Relaxed structures: Pm-3m TmIn3(111) on P-3m1 HfSe2(0001)

1 cell of TmIn3(111) on 3 of HfSe2(0001), with [1-10] along [1-100]; the film is strained by +1.0% and +1.0% in the plane and −0.5% along its normal. The learned potential PET-MAD placed the film on the substrate, for up to three pairs of terminations. DFT then relaxed up to 6 Å on each side of the interface, with the rest of the substrate held and the rest of the film rigid, and the same atoms of each slab alone.

The interface (12 Hf, 15 In, 24 Se and 5 Tm atoms), relaxed in r2SCAN+rVV10:
56
Lattice="0 6.5034 0 -5.6322 -3.2517 0 0 0 50.4" pbc="T T F"
Se -3.757 -2.169 7.627
Se -1.88 1.083 7.627
Se -0.003 4.334 7.627
Hf -3.759 -0.006 9.181
Hf -1.881 3.245 9.181
Hf -0.004 6.497 9.181
Se -1.879 -1.082 10.732
Se -3.756 2.17 10.732
Se -0.002 2.17 10.732
Se -3.755 -2.168 13.838
Se -1.877 1.084 13.838
Se 0 4.336 13.838
Hf -3.755 0 15.393
Hf 0 0 15.393
Hf -1.877 3.252 15.393
Se -1.877 -1.084 16.948
Se -3.755 2.168 16.948
Se 0 2.168 16.948
Se -3.755 -2.168 20.028
Se -1.877 1.084 20.028
Se 0 4.336 20.028
Hf -3.755 0 21.583
Hf 0 0 21.583
Hf -1.877 3.252 21.583
Se -1.877 -1.084 23.139
Se -3.755 2.168 23.139
Se 0 2.168 23.139
Se -5.618 1.081 26.2
Se -1.87 1.102 26.201
Se -3.73 4.343 26.201
Hf -5.624 -3.243 27.727
Hf -3.742 0.006 27.737
Hf -1.864 3.262 27.74
Se -5.612 -1.093 29.362
Se -1.854 -1.061 29.36
Se -3.762 2.18 29.36
Tm -5.623 -3.232 31.752
In -2.716 1.658 32.143
In -0.047 3.343 32.143
In -2.812 4.815 32.16
Tm -3.744 0.008 34.72
In -0.876 1.621 34.687
In -3.787 3.233 34.69
In -0.934 4.932 34.696
In -4.68 -1.622 37.317
In -1.864 0.004 37.317
In -4.68 1.63 37.317
Tm -1.864 3.256 37.317
Tm -5.615 3.253 39.911
In -2.789 1.652 39.986
In -0.014 3.253 39.984
In -2.786 4.856 39.985
Tm -3.735 0.002 42.518
In -0.929 1.649 42.725
In -3.709 3.254 42.729
In -0.934 4.851 42.72

The strained slab of Pm-3m TmIn3(111) alone (15 In and 5 Tm atoms), relaxed in r2SCAN+rVV10:
20
Lattice="0 6.5034 0 -5.6322 -3.2517 0 0 0 24" pbc="T T F"
In -2.781 1.674 6.605
In -0.008 3.305 6.594
In -2.754 4.89 6.591
Tm -5.601 -3.211 6.917
Tm -3.727 0.036 9.424
In -0.925 1.7 9.354
In -3.687 3.295 9.354
In -0.933 4.876 9.362
In -4.67 -1.598 12.001
In -1.854 0.028 12.001
In -4.67 1.654 12.001
Tm -1.854 3.279 12.001
Tm -5.606 -3.227 14.595
In -2.78 1.676 14.67
In -0.004 3.277 14.668
In -2.776 4.88 14.669
Tm -3.725 0.026 17.201
In -0.92 1.673 17.409
In -3.7 3.278 17.413
In -0.924 4.875 17.404
